Relaxed surfaces of AgMg3Se4 (Pm-3m)

Miller indices refer to the conventional cell with roughly a = 5.5 Å. A slab's termination, or an adsorbate's site, needn't be the most stable one. Unless it was free, the lattice is the bulk crystal's, which may come from another functional.

A (100) slab (2 Ag, 6 Mg and 8 Se atoms), relaxed in RPBE with the first 8 atoms held:
16
Lattice="5.5729 0 0 0 5.5729 0 0 0 22.7594" pbc="T T F"
Ag 0 0 9.986
Se 2.786 0 9.986
Se 0 2.786 9.986
Mg 2.786 2.786 9.986
Se 0 0 12.773
Mg 2.786 0 12.773
Mg 0 2.786 12.773
Se 2.786 2.786 12.773
Se 0 0 7.09
Se 2.786 2.786 7.131
Mg 2.786 0 7.356
Mg 0 2.786 7.356
Mg 2.786 2.786 15.406
Ag 0 0 15.631
Se 2.786 0 15.596
Se 0 2.786 15.596

A (100) slab with H added as an adsorbate (2 Ag, 1 H, 6 Mg and 8 Se atoms), relaxed in RPBE with the first 8 atoms held:
17
Lattice="5.5729 0 0 0 5.5729 0 0 0 22.7594" pbc="T T F"
Se 0 0 5.84
Se 2.786 2.786 5.881
Mg 2.786 0 6.106
Mg 0 2.786 6.106
Ag 0 0 8.736
Se 2.786 0 8.736
Se 0 2.786 8.736
Mg 2.786 2.786 8.736
Mg 0 2.786 11.299
Se 0 0 11.692
Se 2.786 2.786 11.735
Mg 2.786 0 11.8
Mg 2.786 2.786 14.406
Ag 0 0 14.477
Se 2.786 0 14.552
Se 0 2.786 15.188
H 0 2.786 16.67

A (100) slab with H added as an adsorbate (2 Ag, 1 H, 6 Mg and 8 Se atoms), relaxed in RPBE with the first 8 atoms held:
17
Lattice="5.5729 0 0 0 5.5729 0 0 0 22.7594" pbc="T T F"
Ag 0 0 5.878
Se 2.786 0 5.913
Se 0 2.786 5.913
Mg 2.786 2.786 6.103
Se 0 0 8.736
Mg 2.786 0 8.736
Mg 0 2.786 8.736
Se 2.786 2.786 8.736
Ag 0 0.004 11.479
Mg 2.786 2.788 11.547
Se 2.786 0.004 11.714
Se 0 2.79 11.714
Mg 2.786 0.015 14.259
Mg 0 2.797 14.259
Se 2.786 2.796 14.678
Se 0 0.012 15.001
H 0 0.01 16.492

A (100) slab (2 Ag, 6 Mg and 8 Se atoms), relaxed in RPBE with the first 8 atoms held:
16
Lattice="5.5729 0 0 0 5.5729 0 0 0 22.7594" pbc="T T F"
Se 0 0 5.84
Se 2.786 2.786 5.881
Mg 2.786 0 6.106
Mg 0 2.786 6.106
Ag 0 0 8.736
Se 2.786 0 8.736
Se 0 2.786 8.736
Mg 2.786 2.786 8.736
Se 0 0 11.413
Se 2.786 2.786 11.463
Mg 2.786 0 11.643
Mg 0 2.786 11.647
Mg 2.786 2.786 14.114
Ag 0 0 14.358
Se 2.786 0 14.356
Se 0 2.786 14.353

A (100) slab with OH added as an adsorbate (2 Ag, 1 H, 6 Mg, 1 O and 8 Se atoms), relaxed in RPBE with the first 8 atoms held:
18
Lattice="5.5729 0 0 0 5.5729 0 0 0 22.7594" pbc="T T F"
Ag 0 0 5.878
Se 2.786 0 5.913
Se 0 2.786 5.913
Mg 2.786 2.786 6.103
Se 0 0 8.736
Mg 2.786 0 8.736
Mg 0 2.786 8.736
Se 2.786 2.786 8.736
Mg 2.83 2.83 11.418
Ag 5.565 5.565 11.524
Se 2.777 0.04 11.764
Se 0.04 2.777 11.764
Mg 5.55 2.563 14.319
Mg 2.563 5.55 14.319
O 1.045 1.045 15.1
Se 2.974 2.974 15.177
Se 4.703 4.703 15.549
H 1.146 1.146 16.061

A (100) slab with OH added as an adsorbate (2 Ag, 1 H, 6 Mg, 1 O and 8 Se atoms), relaxed in RPBE with the first 8 atoms held:
18
Lattice="5.5729 0 0 0 5.5729 0 0 0 22.7594" pbc="T T F"
Ag 0 0 5.878
Se 2.786 0 5.913
Se 0 2.786 5.913
Mg 2.786 2.786 6.103
Se 0 0 8.736
Mg 2.786 0 8.736
Mg 0 2.786 8.736
Se 2.786 2.786 8.736
Se 2.771 5.52 11.433
Se 5.57 2.719 11.509
Ag 5.555 5.464 11.464
Mg 2.787 2.736 11.646
Se 5.538 5.449 14.141
Mg 2.738 5.562 14.084
Se 2.789 2.745 14.307
Mg 0.013 2.709 14.618
O 0.144 1.731 16.281
H 4.959 1.556 16.86

A (100) slab (2 Ag, 6 Mg and 8 Se atoms), relaxed in RPBE with the first 8 atoms held:
16
Lattice="5.5729 0 0 0 5.5729 0 0 0 22.7594" pbc="T T F"
Ag 0 0 5.878
Se 2.786 0 5.913
Se 0 2.786 5.913
Mg 2.786 2.786 6.103
Se 0 0 8.736
Mg 2.786 0 8.736
Mg 0 2.786 8.736
Se 2.786 2.786 8.736
Se 2.786 -0.001 11.466
Se -0.001 2.786 11.466
Ag 0 0 11.57
Mg 2.786 2.786 11.601
Mg 5.57 2.781 14.105
Mg 2.781 5.57 14.105
Se 2.783 2.783 14.381
Se 5.569 5.569 14.43

A (100) slab with C added as an adsorbate (2 Ag, 1 C, 6 Mg and 8 Se atoms), relaxed in RPBE with the first 8 atoms held:
17
Lattice="5.5729 0 0 0 5.5729 0 0 0 22.7594" pbc="T T F"
Se 0 0 5.84
Se 2.786 2.786 5.881
Mg 2.786 0 6.106
Mg 0 2.786 6.106
Ag 0 0 8.736
Se 2.786 0 8.736
Se 0 2.786 8.736
Mg 2.786 2.786 8.736
Se 2.765 2.842 11.474
Se 0.028 5.555 11.479
Mg 2.845 0.036 11.641
Mg 5.548 2.764 11.583
C 3.012 0.185 14.002
Mg 2.703 2.39 14.043
Se 5.464 2.547 14.349
Ag 5.158 5.317 14.312
Se 2.153 4.809 15.304

A (100) slab with C added as an adsorbate (2 Ag, 1 C, 6 Mg and 8 Se atoms), relaxed in RPBE with the first 8 atoms held:
17
Lattice="5.5729 0 0 0 5.5729 0 0 0 22.7594" pbc="T T F"
Se 0 0 5.84
Se 2.786 2.786 5.881
Mg 2.786 0 6.106
Mg 0 2.786 6.106
Ag 0 0 8.736
Se 2.786 0 8.736
Se 0 2.786 8.736
Mg 2.786 2.786 8.736
Mg 2.782 0.01 11.358
Mg 5.562 2.784 11.36
Se 5.537 0.032 11.746
Se 2.805 2.765 11.977
Ag 5.274 0.366 14.312
Mg 3.13 2.44 14.764
C 0.983 4.619 15.4
Se 2.833 5.001 15.639
Se 0.592 2.772 15.665

A (100) slab with O added as an adsorbate (2 Ag, 6 Mg, 1 O and 8 Se atoms), relaxed in RPBE with the first 8 atoms held:
17
Lattice="5.5729 0 0 0 5.5729 0 0 0 22.7594" pbc="T T F"
Ag 0 0 5.878
Se 2.786 0 5.913
Se 0 2.786 5.913
Mg 2.786 2.786 6.103
Se 0 0 8.736
Mg 2.786 0 8.736
Mg 0 2.786 8.736
Se 2.786 2.786 8.736
Se 2.65 0.028 11.49
Se 0.028 2.65 11.49
Mg 2.848 2.848 11.571
Ag 5.433 5.433 11.588
Mg 2.649 0.317 14.162
Mg 0.317 2.649 14.162
Se 3.027 3.027 14.282
Se 5.121 5.121 14.616
O 0.875 0.875 14.832

A (100) slab with CO added as an adsorbate (2 Ag, 1 C, 6 Mg, 1 O and 8 Se atoms), relaxed in RPBE with the first 8 atoms held:
18
Lattice="5.5729 0 0 0 5.5729 0 0 0 22.7594" pbc="T T F"
Se 0 0 5.84
Se 2.786 2.786 5.881
Mg 2.786 0 6.106
Mg 0 2.786 6.106
Ag 0 0 8.736
Se 2.786 0 8.736
Se 0 2.786 8.736
Mg 2.786 2.786 8.736
Se 0.001 0 11.408
Se 2.787 2.786 11.478
Mg 2.786 0 11.609
Mg 0 2.786 11.609
Mg 2.793 2.786 14.201
Ag 0.002 0 14.313
Se 2.787 0 14.321
Se 0.004 2.786 14.321
C 2.812 2.786 16.572
O 2.831 2.786 17.712

A (100) slab with CO added as an adsorbate (2 Ag, 1 C, 6 Mg, 1 O and 8 Se atoms), relaxed in RPBE with the first 8 atoms held:
18
Lattice="5.5729 0 0 0 5.5729 0 0 0 22.7594" pbc="T T F"
Ag 0 0 5.878
Se 2.786 0 5.913
Se 0 2.786 5.913
Mg 2.786 2.786 6.103
Se 0 0 8.736
Mg 2.786 0 8.736
Mg 0 2.786 8.736
Se 2.786 2.786 8.736
Se 5.572 2.784 11.452
Se 2.785 5.571 11.489
Mg 2.785 2.784 11.585
Ag 5.571 5.57 11.555
Mg 5.572 2.776 14.074
Mg 2.787 5.563 14.194
Se 2.786 2.778 14.359
Se -0.001 5.564 14.401
C 2.785 0 16.564
O 2.785 0.009 17.704

A (110) slab (3 Ag, 9 Mg and 12 Se atoms), relaxed in r2SCAN+rVV10:
24
Lattice="5.4556 0 0 0 7.7153 0 0 0 25.973" pbc="T T F"
Se 0 1.955 7.185
Mg 2.728 1.932 7.576
Ag 0 3.801 9.08
Se 2.728 3.912 9.133
Se 2.728 7.654 9.124
Mg 0 0.218 9.197
Se 0 5.724 10.915
Mg 2.728 1.921 11.02
Mg 2.728 5.776 11.05
Se 0 1.887 11.187
Mg 0 3.89 12.987
Se 2.728 3.861 12.987
Ag 0 7.615 12.987
Se 2.728 7.661 12.987
Se 0 1.887 14.786
Mg 2.728 5.776 14.923
Mg 2.728 1.921 14.953
Se 0 5.724 15.058
Mg 0 0.218 16.776
Se 2.728 3.912 16.84
Se 2.728 7.654 16.849
Ag 0 3.801 16.893
Mg 2.728 1.932 18.397
Se 0 1.955 18.788
